Relaxed structures from a DFT study of B2H6 adsorbed on bare Rh(111)

They can include metastable forms and reference structures, such as a clean host or a free molecule. Learned potentials proposed many of the starting structures, and made any amorphous part.

A slab (B2H6Rh64), relaxed in r2SCAN+rVV10 with the first 32 atoms held:
72
Lattice="10.7142 0 0 -5.3571 9.2788 0 0 0 27" pbc="T T F"
Rh 0 1.546 5
Rh 2.679 1.546 5
Rh 5.357 1.546 5
Rh 8.036 1.546 5
Rh -1.339 3.866 5
Rh 1.339 3.866 5
Rh 4.018 3.866 5
Rh 6.696 3.866 5
Rh -2.679 6.186 5
Rh 0 6.186 5
Rh 2.679 6.186 5
Rh 5.357 6.186 5
Rh -4.018 8.506 5
Rh -1.339 8.506 5
Rh 1.339 8.506 5
Rh 4.018 8.506 5
Rh 1.339 0.773 7.187
Rh 4.018 0.773 7.187
Rh 6.696 0.773 7.187
Rh 9.375 0.773 7.187
Rh 0 3.093 7.187
Rh 2.679 3.093 7.187
Rh 5.357 3.093 7.187
Rh 8.036 3.093 7.187
Rh -1.339 5.413 7.187
Rh 1.339 5.413 7.187
Rh 4.018 5.413 7.187
Rh 6.696 5.413 7.187
Rh -2.679 7.732 7.187
Rh 0 7.732 7.187
Rh 2.679 7.732 7.187
Rh 5.357 7.732 7.187
Rh -1.342 2.336 9.345
Rh 1.339 2.322 9.336
Rh 4.014 2.318 9.332
Rh 6.691 2.322 9.333
Rh -2.676 4.647 9.342
Rh -0.003 4.646 9.339
Rh 2.667 4.646 9.336
Rh 5.356 4.643 9.332
Rh -4.01 6.96 9.347
Rh 1.332 6.957 9.339
Rh 4.016 6.958 9.336
Rh -5.35 9.275 9.335
Rh -2.675 9.271 9.347
Rh -0.006 9.272 9.343
Rh 2.663 9.272 9.345
Rh -1.336 6.957 9.352
Rh -0.013 1.55 11.485
Rh 2.665 1.561 11.484
Rh 5.355 1.569 11.482
Rh 8.029 1.55 11.483
Rh -1.352 3.841 11.513
Rh 1.345 3.839 11.505
Rh 4.02 3.864 11.484
Rh 6.675 3.855 11.482
Rh 2.705 6.194 11.506
Rh 5.337 6.19 11.484
Rh -4.054 8.526 11.489
Rh 1.355 8.528 11.513
Rh 4.008 8.515 11.485
Rh -2.731 6.181 11.582
Rh -0.036 6.206 11.608
Rh -1.361 8.551 11.584
H 1.358 5.401 12.477
H -2.741 6.098 13.246
H -1.296 8.598 13.248
B -1.36 5.897 13.259
B -0.433 7.502 13.262
H -1.201 4.918 13.948
H 0.492 7.851 13.954
H -1.162 6.851 14.175

A slab (B2H6Rh64), relaxed in r2SCAN+rVV10 with the first 32 atoms held:
72
Lattice="10.7142 0 0 -5.3571 9.2788 0 0 0 27" pbc="T T F"
Rh 0 1.546 5
Rh 2.679 1.546 5
Rh 5.357 1.546 5
Rh 8.036 1.546 5
Rh -1.339 3.866 5
Rh 1.339 3.866 5
Rh 4.018 3.866 5
Rh 6.696 3.866 5
Rh -2.679 6.186 5
Rh 0 6.186 5
Rh 2.679 6.186 5
Rh 5.357 6.186 5
Rh -4.018 8.506 5
Rh -1.339 8.506 5
Rh 1.339 8.506 5
Rh 4.018 8.506 5
Rh 1.339 0.773 7.187
Rh 4.018 0.773 7.187
Rh 6.696 0.773 7.187
Rh 9.375 0.773 7.187
Rh 0 3.093 7.187
Rh 2.679 3.093 7.187
Rh 5.357 3.093 7.187
Rh 8.036 3.093 7.187
Rh -1.339 5.413 7.187
Rh 1.339 5.413 7.187
Rh 4.018 5.413 7.187
Rh 6.696 5.413 7.187
Rh -2.679 7.732 7.187
Rh 0 7.732 7.187
Rh 2.679 7.732 7.187
Rh 5.357 7.732 7.187
Rh -0.003 0.013 9.336
Rh 2.674 0.009 9.335
Rh 5.353 0.006 9.335
Rh 8.032 0.01 9.333
Rh -1.336 2.327 9.341
Rh 1.331 2.328 9.338
Rh 4.011 2.326 9.339
Rh 6.697 2.328 9.344
Rh -2.68 4.645 9.335
Rh 2.673 4.644 9.334
Rh 5.354 4.637 9.341
Rh -4.017 6.958 9.336
Rh -1.341 6.953 9.336
Rh 1.337 6.952 9.338
Rh 4.01 6.958 9.336
Rh -0.004 4.633 9.351
Rh -0.006 1.519 11.489
Rh 2.675 1.526 11.515
Rh 5.348 1.537 11.493
Rh 8.03 1.525 11.516
Rh 4.03 3.884 11.516
Rh 6.662 3.889 11.519
Rh -2.71 6.22 11.49
Rh -0.012 6.228 11.542
Rh 2.691 6.216 11.489
Rh 5.347 6.201 11.485
Rh -4.027 8.513 11.484
Rh -1.344 8.515 11.483
Rh 1.332 8.514 11.485
Rh 4.011 8.513 11.482
Rh -1.357 3.88 11.585
Rh 1.338 3.88 11.59
H 2.667 3.101 12.527
H 8.002 3.099 12.52
B -0.009 4.536 13.002
H -0.01 5.661 13.798
H -0.018 3.691 14.069
B -0.023 4.782 14.758
H -1.08 4.868 15.302
H 1.022 4.864 15.324

A slab (B2H6Rh64), relaxed in r2SCAN+rVV10 with the first 32 atoms held:
72
Lattice="10.7142 0 0 -5.3571 9.2788 0 0 0 27" pbc="T T F"
Rh 0 1.546 5
Rh 2.679 1.546 5
Rh 5.357 1.546 5
Rh 8.036 1.546 5
Rh -1.339 3.866 5
Rh 1.339 3.866 5
Rh 4.018 3.866 5
Rh 6.696 3.866 5
Rh -2.679 6.186 5
Rh 0 6.186 5
Rh 2.679 6.186 5
Rh 5.357 6.186 5
Rh -4.018 8.506 5
Rh -1.339 8.506 5
Rh 1.339 8.506 5
Rh 4.018 8.506 5
Rh 1.339 0.773 7.187
Rh 4.018 0.773 7.187
Rh 6.696 0.773 7.187
Rh 9.375 0.773 7.187
Rh 0 3.093 7.187
Rh 2.679 3.093 7.187
Rh 5.357 3.093 7.187
Rh 8.036 3.093 7.187
Rh -1.339 5.413 7.187
Rh 1.339 5.413 7.187
Rh 4.018 5.413 7.187
Rh 6.696 5.413 7.187
Rh -2.679 7.732 7.187
Rh 0 7.732 7.187
Rh 2.679 7.732 7.187
Rh 5.357 7.732 7.187
Rh -0.001 0.005 9.333
Rh 8.029 0.006 9.334
Rh -1.343 2.327 9.347
Rh 1.332 2.334 9.335
Rh 4.013 2.324 9.332
Rh 6.698 2.333 9.338
Rh -2.674 4.644 9.337
Rh -0.013 4.643 9.336
Rh 2.663 4.639 9.343
Rh 5.365 4.639 9.342
Rh -4.012 6.956 9.345
Rh 1.326 6.956 9.346
Rh 4.015 6.961 9.331
Rh -2.679 9.275 9.333
Rh -0.008 9.274 9.332
Rh -1.343 6.952 9.356
Rh 0.02 1.529 11.515
Rh 8.004 1.533 11.512
Rh 2.672 1.554 11.482
Rh 5.351 1.551 11.481
Rh 1.361 3.863 11.523
Rh 4.011 3.866 11.482
Rh 6.66 3.869 11.516
Rh 2.69 6.197 11.48
Rh 5.329 6.2 11.483
Rh -4.036 8.521 11.487
Rh -1.35 8.543 11.485
Rh 1.336 8.52 11.484
Rh 4.008 8.5 11.477
Rh -1.346 3.882 11.617
Rh -2.716 6.222 11.586
Rh 0.022 6.22 11.576
H 9.38 2.277 12.484
H -2.772 6.194 13.248
H 0.081 6.203 13.238
B -2.264 4.888 13.258
B -0.411 4.891 13.25
H 0.375 4.272 13.928
H 7.676 4.267 13.946
H -1.334 5.182 14.178

A slab (B2H6Rh64), relaxed in r2SCAN+rVV10 with the first 32 atoms held:
72
Lattice="10.7142 0 0 -5.3571 9.2788 0 0 0 27" pbc="T T F"
Rh 0 1.546 5
Rh 2.679 1.546 5
Rh 5.357 1.546 5
Rh 8.036 1.546 5
Rh -1.339 3.866 5
Rh 1.339 3.866 5
Rh 4.018 3.866 5
Rh 6.696 3.866 5
Rh -2.679 6.186 5
Rh 0 6.186 5
Rh 2.679 6.186 5
Rh 5.357 6.186 5
Rh -4.018 8.506 5
Rh -1.339 8.506 5
Rh 1.339 8.506 5
Rh 4.018 8.506 5
Rh 1.339 0.773 7.187
Rh 4.018 0.773 7.187
Rh 6.696 0.773 7.187
Rh 9.375 0.773 7.187
Rh 0 3.093 7.187
Rh 2.679 3.093 7.187
Rh 5.357 3.093 7.187
Rh 8.036 3.093 7.187
Rh -1.339 5.413 7.187
Rh 1.339 5.413 7.187
Rh 4.018 5.413 7.187
Rh 6.696 5.413 7.187
Rh -2.679 7.732 7.187
Rh 0 7.732 7.187
Rh 2.679 7.732 7.187
Rh 5.357 7.732 7.187
Rh 0.006 0.004 9.338
Rh 8.024 0.006 9.336
Rh 1.337 2.323 9.337
Rh 4.015 2.315 9.335
Rh 6.691 2.322 9.334
Rh -0.009 4.644 9.333
Rh 2.67 4.642 9.33
Rh 5.36 4.643 9.339
Rh 8.028 4.641 9.338
Rh -1.353 6.955 9.339
Rh 1.329 6.968 9.335
Rh 4.014 6.963 9.329
Rh 6.69 6.962 9.327
Rh -1.344 2.355 9.381
Rh -2.675 9.269 9.354
Rh -0.018 9.269 9.363
Rh -0.008 1.55 11.494
Rh 5.349 1.545 11.486
Rh 2.67 1.554 11.489
Rh 8.028 1.55 11.488
Rh 1.367 3.837 11.481
Rh 6.663 3.834 11.509
Rh 4.001 3.86 11.481
Rh 0.081 6.17 11.528
Rh 2.694 6.193 11.48
Rh 5.31 6.207 11.507
Rh -4.053 8.531 11.503
Rh 1.359 8.518 11.488
Rh 4.013 8.518 11.483
Rh -1.344 3.861 11.617
Rh -2.683 6.221 11.558
Rh -1.334 8.51 11.636
H 6.636 5.401 12.455
B -1.286 5.695 13.072
H 0.1 5.973 13.169
B -2.253 7.301 13.297
H -1.36 8.335 13.329
H -1.425 4.468 13.432
H -1.521 6.392 14.141
H -3.09 7.557 14.116

A slab (B2H6Rh64), relaxed in r2SCAN+rVV10 with the first 32 atoms held:
72
Lattice="10.7142 0 0 -5.3571 9.2788 0 0 0 27" pbc="T T F"
Rh 0 1.546 5
Rh 2.679 1.546 5
Rh 5.357 1.546 5
Rh 8.036 1.546 5
Rh -1.339 3.866 5
Rh 1.339 3.866 5
Rh 4.018 3.866 5
Rh 6.696 3.866 5
Rh -2.679 6.186 5
Rh 0 6.186 5
Rh 2.679 6.186 5
Rh 5.357 6.186 5
Rh -4.018 8.506 5
Rh -1.339 8.506 5
Rh 1.339 8.506 5
Rh 4.018 8.506 5
Rh 1.339 0.773 7.187
Rh 4.018 0.773 7.187
Rh 6.696 0.773 7.187
Rh 9.375 0.773 7.187
Rh 0 3.093 7.187
Rh 2.679 3.093 7.187
Rh 5.357 3.093 7.187
Rh 8.036 3.093 7.187
Rh -1.339 5.413 7.187
Rh 1.339 5.413 7.187
Rh 4.018 5.413 7.187
Rh 6.696 5.413 7.187
Rh -2.679 7.732 7.187
Rh 0 7.732 7.187
Rh 2.679 7.732 7.187
Rh 5.357 7.732 7.187
Rh 1.342 2.327 9.339
Rh 4.015 2.324 9.336
Rh 6.691 2.318 9.332
Rh 9.372 2.321 9.328
Rh -2.678 4.647 9.339
Rh -0.005 4.64 9.331
Rh 5.348 4.645 9.333
Rh -1.345 6.961 9.335
Rh 1.323 6.96 9.34
Rh 6.691 6.958 9.335
Rh -0.003 9.276 9.335
Rh 2.68 9.273 9.334
Rh 5.356 9.272 9.338
Rh 2.667 4.657 9.353
Rh 3.997 6.955 9.36
Rh -2.653 9.264 9.378
Rh -0.002 1.552 11.485
Rh 2.666 1.554 11.493
Rh 5.333 1.597 11.477
Rh 8.046 1.564 11.476
Rh -1.353 3.838 11.501
Rh 1.338 3.845 11.496
Rh 4.013 3.87 11.49
Rh 6.677 3.865 11.486
Rh -2.738 6.193 11.507
Rh 5.345 6.188 11.492
Rh -4.028 8.512 11.495
Rh 4.035 8.527 11.484
Rh 1.361 8.587 11.526
Rh 0.02 6.181 11.563
Rh 2.683 6.197 11.642
Rh -1.365 8.52 11.621
H -1.394 5.391 12.454
B 0.249 7.67 13.071
H 1.178 8.743 13.159
B 1.166 6.038 13.303
H 2.506 6.296 13.334
H -0.882 8.159 13.436
H 0.969 5.188 14.126
H 0.742 7.129 14.143

A slab (B2H6Rh64), relaxed in r2SCAN+rVV10 with the first 32 atoms held:
72
Lattice="10.7142 0 0 -5.3571 9.2788 0 0 0 27" pbc="T T F"
Rh 0 1.546 5
Rh 2.679 1.546 5
Rh 5.357 1.546 5
Rh 8.036 1.546 5
Rh -1.339 3.866 5
Rh 1.339 3.866 5
Rh 4.018 3.866 5
Rh 6.696 3.866 5
Rh -2.679 6.186 5
Rh 0 6.186 5
Rh 2.679 6.186 5
Rh 5.357 6.186 5
Rh -4.018 8.506 5
Rh -1.339 8.506 5
Rh 1.339 8.506 5
Rh 4.018 8.506 5
Rh 1.339 0.773 7.187
Rh 4.018 0.773 7.187
Rh 6.696 0.773 7.187
Rh 9.375 0.773 7.187
Rh 0 3.093 7.187
Rh 2.679 3.093 7.187
Rh 5.357 3.093 7.187
Rh 8.036 3.093 7.187
Rh -1.339 5.413 7.187
Rh 1.339 5.413 7.187
Rh 4.018 5.413 7.187
Rh 6.696 5.413 7.187
Rh -2.679 7.732 7.187
Rh 0 7.732 7.187
Rh 2.679 7.732 7.187
Rh 5.357 7.732 7.187
Rh 0 0.003 9.34
Rh 8.039 0.006 9.341
Rh 1.332 2.326 9.331
Rh 4.014 2.325 9.332
Rh 6.702 2.332 9.336
Rh 9.371 2.314 9.33
Rh -2.671 4.648 9.349
Rh -0.011 4.643 9.343
Rh 2.67 4.642 9.335
Rh 5.367 4.643 9.338
Rh -1.346 6.954 9.343
Rh 1.335 6.963 9.333
Rh 4.02 6.965 9.337
Rh 6.684 6.966 9.33
Rh -2.68 9.276 9.334
Rh -0.005 9.276 9.335
Rh 0.019 1.545 11.521
Rh 5.358 1.549 11.483
Rh 8.009 1.55 11.519
Rh 2.674 1.554 11.483
Rh 1.365 3.87 11.489
Rh 4.011 3.873 11.484
Rh 6.655 3.856 11.489
Rh 0.011 6.2 11.53
Rh 2.674 6.189 11.484
Rh 5.331 6.186 11.519
Rh -4.023 8.53 11.519
Rh -1.333 8.54 11.487
Rh 1.332 8.512 11.486
Rh 3.999 8.505 11.485
Rh -1.327 3.885 11.601
Rh -2.663 6.202 11.612
H -1.325 2.315 12.517
H -4.001 6.947 12.53
B -1.533 5.306 13.067
H -0.576 5.851 13.872
H -2.286 4.867 14.11
B -1.349 5.402 14.817
H -0.76 4.527 15.37
H -1.806 6.348 15.379

A slab (B2H6Rh64), relaxed in rev-vdW-DF2 with the first 32 atoms held:
72
Lattice="10.7806 0 0 -5.3903 9.3363 0 0 0 27.1674" pbc="T T F"
Rh 0 1.556 5.031
Rh 2.696 1.556 5.031
Rh 5.39 1.556 5.031
Rh 8.086 1.556 5.031
Rh -1.347 3.89 5.031
Rh 1.347 3.89 5.031
Rh 4.043 3.89 5.031
Rh 6.737 3.89 5.031
Rh -2.696 6.224 5.031
Rh 0 6.224 5.031
Rh 2.696 6.224 5.031
Rh 5.39 6.224 5.031
Rh -4.043 8.559 5.031
Rh -1.347 8.559 5.031
Rh 1.347 8.559 5.031
Rh 4.043 8.559 5.031
Rh 1.347 0.778 7.232
Rh 4.043 0.778 7.232
Rh 6.737 0.778 7.232
Rh 9.433 0.778 7.232
Rh 0 3.112 7.232
Rh 2.696 3.112 7.232
Rh 5.39 3.112 7.232
Rh 8.086 3.112 7.232
Rh -1.347 5.447 7.232
Rh 1.347 5.447 7.232
Rh 4.043 5.447 7.232
Rh 6.738 5.447 7.232
Rh -2.696 7.78 7.232
Rh 0 7.78 7.232
Rh 2.696 7.78 7.232
Rh 5.39 7.78 7.232
Rh -1.351 2.35 9.403
Rh 1.346 2.337 9.396
Rh 4.037 2.334 9.392
Rh 6.732 2.338 9.394
Rh -2.694 4.676 9.403
Rh -0.003 4.675 9.4
Rh 2.684 4.675 9.396
Rh 5.388 4.673 9.392
Rh -4.036 7.003 9.408
Rh -1.345 7.001 9.411
Rh 1.34 7.002 9.4
Rh 4.039 7.002 9.396
Rh -5.385 9.333 9.394
Rh -2.693 9.33 9.407
Rh -0.007 9.331 9.403
Rh 2.68 9.331 9.404
Rh -0.013 1.56 11.557
Rh 2.681 1.572 11.557
Rh 5.389 1.58 11.554
Rh 8.079 1.56 11.556
Rh -1.36 3.866 11.581
Rh 1.352 3.866 11.578
Rh 4.045 3.889 11.558
Rh 6.717 3.88 11.554
Rh -2.745 6.22 11.645
Rh 2.718 6.233 11.578
Rh 5.37 6.229 11.557
Rh -4.078 8.579 11.561
Rh -1.368 8.605 11.644
Rh 1.362 8.581 11.582
Rh 4.033 8.568 11.558
Rh -0.038 6.246 11.681
H 1.361 5.438 12.561
B -1.367 5.944 13.35
H -2.74 6.131 13.334
B -0.439 7.553 13.347
H -1.287 8.649 13.332
H -1.196 4.965 14.044
H 0.497 7.895 14.039
H -1.174 6.907 14.263

A slab (B2H6Rh64), relaxed in vdW-DF2 with the first 32 atoms held:
72
Lattice="11.1738 0 0 -5.5869 9.6768 0 0 0 28.1583" pbc="T T F"
Rh 0 1.612 5.215
Rh 2.794 1.612 5.215
Rh 5.587 1.612 5.215
Rh 8.381 1.612 5.215
Rh -1.396 4.032 5.215
Rh 1.396 4.032 5.215
Rh 4.19 4.032 5.215
Rh 6.983 4.032 5.215
Rh -2.794 6.451 5.215
Rh 0 6.451 5.215
Rh 2.794 6.451 5.215
Rh 5.587 6.451 5.215
Rh -4.19 8.871 5.215
Rh -1.396 8.871 5.215
Rh 1.396 8.871 5.215
Rh 4.19 8.871 5.215
Rh 1.396 0.806 7.495
Rh 4.19 0.806 7.495
Rh 6.983 0.806 7.495
Rh 9.777 0.806 7.495
Rh 0 3.226 7.495
Rh 2.794 3.226 7.495
Rh 5.587 3.226 7.495
Rh 8.381 3.226 7.495
Rh -1.396 5.645 7.495
Rh 1.396 5.645 7.495
Rh 4.19 5.645 7.495
Rh 6.983 5.645 7.495
Rh -2.794 8.064 7.495
Rh 0 8.064 7.495
Rh 2.794 8.064 7.495
Rh 5.587 8.064 7.495
Rh -1.397 2.433 9.731
Rh 1.396 2.424 9.735
Rh 4.184 2.419 9.728
Rh 6.978 2.422 9.727
Rh -2.791 4.847 9.737
Rh 2.779 4.847 9.737
Rh 5.584 4.844 9.728
Rh -0.002 4.856 9.748
Rh 1.38 7.251 9.748
Rh 4.186 7.255 9.735
Rh -5.576 9.67 9.729
Rh -0.006 9.67 9.737
Rh 2.781 9.669 9.731
Rh -4.174 7.252 9.761
Rh -1.392 7.255 9.765
Rh -2.781 9.666 9.76
Rh -0.012 1.617 11.973
Rh 2.776 1.638 11.977
Rh 5.587 1.641 11.968
Rh 8.375 1.616 11.971
Rh -1.414 3.987 11.968
Rh 1.39 4.011 12.006
Rh 4.19 4.032 11.977
Rh 6.959 4.018 11.968
Rh 2.809 6.467 12.006
Rh 5.556 6.453 11.977
Rh -4.231 8.894 11.982
Rh 1.427 8.908 11.969
Rh 4.181 8.879 11.973
Rh -2.857 6.437 12.075
Rh -1.417 8.931 12.075
Rh -0.089 6.502 12.206
H 1.4 5.643 12.951
H -2.754 6.316 13.823
H -1.26 8.903 13.823
B -1.447 6.232 13.938
B -0.534 7.813 13.938
H -1.21 5.278 14.609
H 0.412 8.085 14.608
H -1.335 7.222 14.805

A slab (B2H6Rh64), relaxed in RPBE with the first 32 atoms held:
72
Lattice="10.8985 0 0 -5.4492 9.4384 0 0 0 27.4644" pbc="T T F"
Rh 0 1.573 5.086
Rh 2.725 1.573 5.086
Rh 5.449 1.573 5.086
Rh 8.174 1.573 5.086
Rh -1.362 3.933 5.086
Rh 1.362 3.933 5.086
Rh 4.087 3.933 5.086
Rh 6.811 3.933 5.086
Rh -2.725 6.292 5.086
Rh 0 6.292 5.086
Rh 2.725 6.292 5.086
Rh 5.449 6.292 5.086
Rh -4.087 8.652 5.086
Rh -1.362 8.652 5.086
Rh 1.362 8.652 5.086
Rh 4.087 8.652 5.086
Rh 1.362 0.786 7.311
Rh 4.087 0.786 7.311
Rh 6.811 0.786 7.311
Rh 9.536 0.786 7.311
Rh 0 3.146 7.311
Rh 2.725 3.146 7.311
Rh 5.449 3.146 7.311
Rh 8.174 3.146 7.311
Rh -1.362 5.506 7.311
Rh 1.362 5.506 7.311
Rh 4.087 5.506 7.311
Rh 6.811 5.506 7.311
Rh -2.725 7.865 7.311
Rh 0 7.865 7.311
Rh 2.725 7.865 7.311
Rh 5.449 7.865 7.311
Rh -1.365 2.376 9.5
Rh 1.361 2.363 9.496
Rh 4.081 2.36 9.491
Rh 6.804 2.364 9.492
Rh -2.723 4.729 9.502
Rh -0.005 4.73 9.502
Rh 2.712 4.727 9.495
Rh 5.446 4.725 9.491
Rh -4.079 7.079 9.509
Rh -1.361 7.078 9.517
Rh 1.351 7.078 9.502
Rh 4.083 7.078 9.496
Rh -5.443 9.435 9.494
Rh -2.721 9.431 9.509
Rh -0.008 9.432 9.502
Rh 2.709 9.432 9.5
Rh -0.013 1.578 11.677
Rh 2.709 1.591 11.678
Rh 5.447 1.599 11.673
Rh 8.167 1.577 11.675
Rh -1.378 3.906 11.697
Rh 1.364 3.913 11.704
Rh 4.087 3.933 11.679
Rh 6.788 3.922 11.673
Rh 2.742 6.301 11.703
Rh 5.426 6.297 11.678
Rh -4.124 8.673 11.683
Rh 1.378 8.679 11.697
Rh 4.076 8.661 11.677
Rh -2.775 6.283 11.784
Rh -0.046 6.318 11.846
Rh -1.379 8.7 11.784
H 1.376 5.498 12.673
B -1.406 6.034 13.513
H -2.786 6.198 13.469
B -0.479 7.639 13.513
H -1.311 8.753 13.469
H -1.243 5.082 14.245
H 0.428 7.972 14.244
H -1.251 7.016 14.413

A slab (Rh64), relaxed in RPBE with the first 32 atoms held:
64
Lattice="10.8985 0 0 -5.4492 9.4384 0 0 0 27.4644" pbc="T T F"
Rh 0 1.573 5.086
Rh 2.725 1.573 5.086
Rh 5.449 1.573 5.086
Rh 8.174 1.573 5.086
Rh -1.362 3.933 5.086
Rh 1.362 3.933 5.086
Rh 4.087 3.933 5.086
Rh 6.811 3.933 5.086
Rh -2.725 6.292 5.086
Rh 0 6.292 5.086
Rh 2.725 6.292 5.086
Rh 5.449 6.292 5.086
Rh -4.087 8.652 5.086
Rh -1.362 8.652 5.086
Rh 1.362 8.652 5.086
Rh 4.087 8.652 5.086
Rh 1.362 0.786 7.311
Rh 4.087 0.786 7.311
Rh 6.811 0.786 7.311
Rh 9.536 0.786 7.311
Rh 0 3.146 7.311
Rh 2.725 3.146 7.311
Rh 5.449 3.146 7.311
Rh 8.174 3.146 7.311
Rh -1.362 5.506 7.311
Rh 1.362 5.506 7.311
Rh 4.087 5.506 7.311
Rh 6.811 5.506 7.311
Rh -2.725 7.865 7.311
Rh 0 7.865 7.311
Rh 2.725 7.865 7.311
Rh 5.449 7.865 7.311
Rh 2.721 0.002 9.498
Rh 5.446 0.002 9.498
Rh 8.171 0.002 9.498
Rh 10.895 0.002 9.498
Rh 1.359 2.361 9.498
Rh 4.084 2.361 9.498
Rh 6.808 2.361 9.498
Rh 9.533 2.361 9.498
Rh -0.003 4.721 9.498
Rh 2.722 4.721 9.498
Rh 5.446 4.721 9.498
Rh 8.17 4.721 9.498
Rh -1.366 7.081 9.498
Rh 1.359 7.081 9.498
Rh 4.084 7.08 9.498
Rh 6.808 7.08 9.498
Rh -0.005 1.576 11.689
Rh 2.719 1.576 11.689
Rh 5.444 1.576 11.689
Rh 8.169 1.576 11.689
Rh -1.367 3.935 11.689
Rh 1.357 3.935 11.689
Rh 4.082 3.935 11.689
Rh 6.807 3.935 11.689
Rh -2.73 6.295 11.689
Rh -0.005 6.295 11.689
Rh 2.72 6.295 11.689
Rh 5.444 6.295 11.689
Rh -4.092 8.654 11.689
Rh -1.367 8.654 11.689
Rh 1.357 8.654 11.689
Rh 4.082 8.654 11.689
